Relaxed structures from a DFT study of F on O's site next to Hf on Si's site in SiO2 (P3221)

They can include metastable forms, forms that only their symmetry keeps from distorting, and reference structures, such as a clean host or a free molecule. Many lattices were held, and may come from another functional. Learned potentials proposed many of the starting structures, and made any amorphous part.

A supercell with the defect (1 F, 1 Hf, 47 O and 23 Si atoms, charge +1), relaxed in r2SCAN:
72
Lattice="0 -8.5203 -5.416 0 8.5203 -5.416 9.8384 0 -5.416" pbc="T T T"
O 8.066 0.679 -13.722
O 8.768 3.186 -13.352
O 6.621 -1.397 -12.995
Si 9.781 4.285 -12.755
Si 9.773 -4.219 -12.667
Si 7.29 -0.019 -12.494
O 8.771 -3.007 -12.098
O 6.212 0.993 -11.855
O 3.311 -0.656 -11.507
O 5.608 3.549 -11.511
O 8.37 -0.468 -11.342
Si 8.837 6.523 -10.976
Si 3.804 -2.022 -10.81
Si 8.8 -1.915 -10.794
Si 6.083 2.2 -10.791
O 7.658 -6.03 -10.224
O 5.306 -1.838 -10.249
O 2.682 2.512 -10.179
O 7.544 2.518 -10.163
O 7.914 5.764 -9.894
O 7.766 -2.521 -9.728
O 0.239 1.677 -9.662
O 5.105 1.764 -9.581
O 2.867 -2.399 -9.546
Si 6.304 -2.279 -9.055
Si 8.632 -6.517 -9.023
Si 1.36 -2.218 -9.031
Si 3.617 1.943 -8.986
Si 8.598 2.121 -9.029
O 5.386 4.616 -8.468
O 0.876 -3.642 -8.399
O 5.795 -3.648 -8.37
O 3.047 0.537 -8.449
O 8.2 0.815 -8.208
Hf 7.135 5.376 -8.218
O 8.552 3.469 -8.007
O 3.747 -5.29 -7.922
O 6.404 -1.108 -7.948
O 1.231 -1.169 -7.805
O 3.577 2.928 -7.693
Si 4.772 -4.236 -7.258
Si 2.172 0 -7.199
Si 7.239 0.024 -7.167
Si 4.537 4.113 -7.187
O 8.946 -2.943 -6.861
O 1.352 -7.469 -6.551
O 3.912 -3.031 -6.62
O 1.24 1.136 -6.527
O 6.204 1.073 -6.516
O 3.713 5.299 -6.482
O 0.664 -4.989 -6.085
O 3.163 -0.572 -6.059
O 5.7 3.619 -6.134
O 0.75 3.688 -6.076
O 8.185 -0.598 -6.015
Si 3.816 -1.917 -5.469
Si 1.246 -6.353 -5.399
Si 6.18 2.242 -5.402
Si 1.249 2.309 -5.413
F 5.265 -1.568 -4.944
O 0.439 6.768 -4.857
O 0.462 -1.891 -4.837
O 2.723 2.505 -4.803
O 2.948 -2.466 -4.231
O 5.187 1.831 -4.211
O 0.246 1.95 -4.18
Si 1.464 -2.325 -3.629
Si 3.71 2.052 -3.609
O 0.991 -3.758 -3.062
O 3.222 0.668 -2.952
O 1.426 -1.197 -2.476
Si 2.336 -0.04 -1.807

A supercell with the defect (1 F, 1 Hf, 47 O and 23 Si atoms, charge +1), relaxed in HSE06:
72
Lattice="0 -8.5203 -5.416 0 8.5203 -5.416 9.8384 0 -5.416" pbc="T T T"
O 8.069 0.688 -13.711
O 8.775 3.19 -13.36
O 6.637 -1.392 -12.999
Si 9.787 4.28 -12.756
Si 9.775 -4.218 -12.671
Si 7.299 -0.018 -12.491
O 8.772 -3.01 -12.101
O 6.222 0.981 -11.842
O 3.308 -0.669 -11.515
O 5.622 3.536 -11.529
O 8.379 -0.474 -11.347
Si 8.838 6.518 -10.98
Si 3.803 -2.026 -10.81
Si 8.798 -1.92 -10.799
Si 6.081 2.195 -10.793
O 7.64 -6.035 -10.211
O 5.298 -1.834 -10.241
O 2.663 2.513 -10.176
O 7.532 2.516 -10.152
O 7.903 5.772 -9.905
O 7.755 -2.521 -9.745
O 0.222 1.677 -9.675
O 2.861 -2.397 -9.553
O 5.088 1.772 -9.596
Si 6.304 -2.272 -9.059
Si 8.625 -6.514 -9.023
Si 1.36 -2.213 -9.033
Si 3.608 1.954 -8.991
Si 8.595 2.129 -9.03
O 0.882 -3.631 -8.389
O 5.805 -3.636 -8.366
O 3.049 0.552 -8.443
O 5.409 4.622 -8.442
O 8.202 0.833 -8.198
Hf 7.146 5.394 -8.226
O 6.42 -1.1 -7.962
O 8.559 3.481 -8.02
O 3.76 -5.279 -7.935
O 1.235 -1.159 -7.817
O 3.579 2.945 -7.709
Si 4.786 -4.236 -7.263
Si 2.177 0.001 -7.202
Si 7.248 0.024 -7.169
Si 4.545 4.109 -7.179
O 8.953 -2.955 -6.854
O 3.935 -3.037 -6.61
O 1.352 -7.482 -6.542
O 1.248 1.126 -6.518
O 6.211 1.055 -6.504
O 3.725 5.293 -6.473
O 0.66 -5.003 -6.101
O 3.164 -0.586 -6.073
O 5.681 3.59 -6.122
O 0.754 3.673 -6.085
O 8.197 -0.607 -6.031
Si 3.813 -1.921 -5.469
Si 1.236 -6.36 -5.404
Si 6.17 2.222 -5.394
Si 1.248 2.301 -5.412
F 5.244 -1.556 -4.921
O 0.431 6.76 -4.853
O 0.451 -1.901 -4.833
O 2.714 2.498 -4.792
O 2.935 -2.473 -4.244
O 5.175 1.807 -4.211
O 0.235 1.95 -4.189
Si 1.459 -2.326 -3.631
Si 3.708 2.052 -3.605
O 0.993 -3.752 -3.054
O 3.221 0.678 -2.935
O 1.431 -1.191 -2.49
Si 2.335 -0.044 -1.805

A supercell with the defect (1 F, 1 Hf, 47 O and 23 Si atoms, charge +1), relaxed in PBEsol:
72
Lattice="0 -8.5203 -5.416 0 8.5203 -5.416 9.8384 0 -5.416" pbc="T T T"
O 8.058 0.653 -13.749
O 8.742 3.172 -13.329
O 6.612 -1.419 -12.987
Si 9.763 4.287 -12.753
Si 9.774 -4.22 -12.666
Si 7.28 -0.027 -12.501
O 8.762 -3.004 -12.102
O 6.191 0.998 -11.878
O 3.318 -0.632 -11.499
O 5.601 3.567 -11.494
O 8.366 -0.45 -11.333
Si 8.835 6.529 -10.972
Si 3.81 -2.013 -10.813
Si 8.8 -1.908 -10.793
Si 6.087 2.202 -10.795
O 5.325 -1.826 -10.265
O 7.685 -6.02 -10.247
O 2.71 2.519 -10.191
O 7.566 2.524 -10.191
O 7.919 5.759 -9.879
O 7.781 -2.53 -9.709
O 0.264 1.67 -9.638
O 5.132 1.748 -9.562
O 2.885 -2.402 -9.533
Si 6.303 -2.286 -9.052
Si 8.636 -6.525 -9.023
Si 1.365 -2.22 -9.031
Si 3.629 1.934 -8.982
Si 8.603 2.114 -9.034
O 3.049 0.516 -8.46
O 5.38 4.612 -8.494
O 0.883 -3.66 -8.412
O 5.787 -3.671 -8.388
O 8.197 0.795 -8.223
Hf 7.134 5.357 -8.209
O 8.539 3.463 -7.999
O 3.716 -5.297 -7.9
O 6.383 -1.124 -7.925
O 1.215 -1.179 -7.79
O 3.571 2.915 -7.677
Si 4.758 -4.234 -7.257
Si 2.164 0.003 -7.196
Si 7.228 0.024 -7.162
Si 4.536 4.118 -7.195
O 8.921 -2.929 -6.876
O 1.338 -7.456 -6.566
O 3.9 -3.009 -6.635
O 6.184 1.086 -6.527
O 1.22 1.154 -6.546
O 3.698 5.31 -6.497
O 0.669 -4.972 -6.064
O 0.738 3.714 -6.055
O 5.721 3.651 -6.138
O 8.179 -0.578 -5.993
O 3.151 -0.547 -6.032
Si 3.816 -1.905 -5.461
Si 1.257 -6.348 -5.393
Si 1.252 2.321 -5.414
Si 6.189 2.26 -5.405
O 0.476 -1.879 -4.852
F 5.272 -1.551 -4.938
O 0.453 6.777 -4.87
O 2.743 2.522 -4.825
O 2.96 -2.482 -4.215
O 5.207 1.85 -4.193
O 0.269 1.941 -4.16
Si 1.461 -2.332 -3.627
Si 3.711 2.055 -3.61
O 0.977 -3.777 -3.075
O 3.22 0.651 -2.978
O 1.41 -1.208 -2.459
Si 2.331 -0.038 -1.811

A supercell with the defect (1 F, 1 Hf, 47 O and 23 Si atoms, charge +1), relaxed in RPBE:
72
Lattice="0 -8.5203 -5.416 0 8.5203 -5.416 9.8384 0 -5.416" pbc="T T T"
O 8.062 0.63 -13.79
O 8.73 3.154 -13.311
O 6.552 -1.397 -13.008
Si 9.77 -4.228 -12.654
Si 9.751 4.283 -12.744
Si 7.26 -0.016 -12.53
O 8.749 -3.006 -12.094
O 6.18 1.037 -11.925
O 3.311 -0.613 -11.487
O 5.627 3.607 -11.457
O 8.34 -0.441 -11.347
Si 8.821 6.53 -10.968
Si 3.797 -2.01 -10.815
Si 8.79 -1.893 -10.788
Si 6.111 2.212 -10.799
O 7.71 -5.995 -10.266
O 5.322 -1.826 -10.274
O 2.747 2.521 -10.2
O 7.606 2.51 -10.205
O 7.911 5.739 -9.881
O 7.781 -2.52 -9.689
O 0.289 1.671 -9.635
O 5.168 1.727 -9.557
O 2.881 -2.416 -9.528
Si 8.647 -6.528 -9.034
Si 6.29 -2.288 -9.046
Si 1.355 -2.223 -9.027
Si 3.656 1.915 -8.985
Si 8.626 2.079 -9.031
O 3.073 0.488 -8.475
O 5.345 4.605 -8.513
O 0.871 -3.672 -8.417
O 5.784 -3.69 -8.394
O 8.205 0.735 -8.255
Hf 7.1 5.367 -8.207
O 8.548 3.412 -7.967
O 3.727 -5.325 -7.861
O 6.335 -1.13 -7.903
O 1.21 -1.18 -7.779
O 3.574 2.888 -7.665
Si 4.763 -4.235 -7.237
Si 2.174 0.004 -7.199
Si 7.214 0.019 -7.166
Si 4.517 4.118 -7.196
O 8.899 -2.927 -6.88
O 1.339 -7.422 -6.593
O 3.891 -3.004 -6.631
O 6.184 1.119 -6.555
O 1.231 1.17 -6.562
O 3.666 5.315 -6.51
O 5.722 3.685 -6.132
O 0.699 -4.93 -6.035
O 8.157 -0.57 -5.976
O 3.165 -0.528 -6.021
O 0.735 3.726 -6.036
Si 3.818 -1.897 -5.45
Si 1.28 -6.33 -5.394
Si 1.268 2.325 -5.409
Si 6.203 2.28 -5.412
O 0.471 -1.847 -4.851
F 5.28 -1.537 -4.921
O 0.443 6.792 -4.867
O 2.764 2.543 -4.819
O 2.956 -2.479 -4.203
O 5.234 1.849 -4.188
O 0.301 1.905 -4.149
Si 1.45 -2.325 -3.622
Si 3.731 2.049 -3.604
O 0.964 -3.781 -3.078
O 3.238 0.625 -2.997
O 1.39 -1.201 -2.447
Si 2.33 -0.028 -1.817
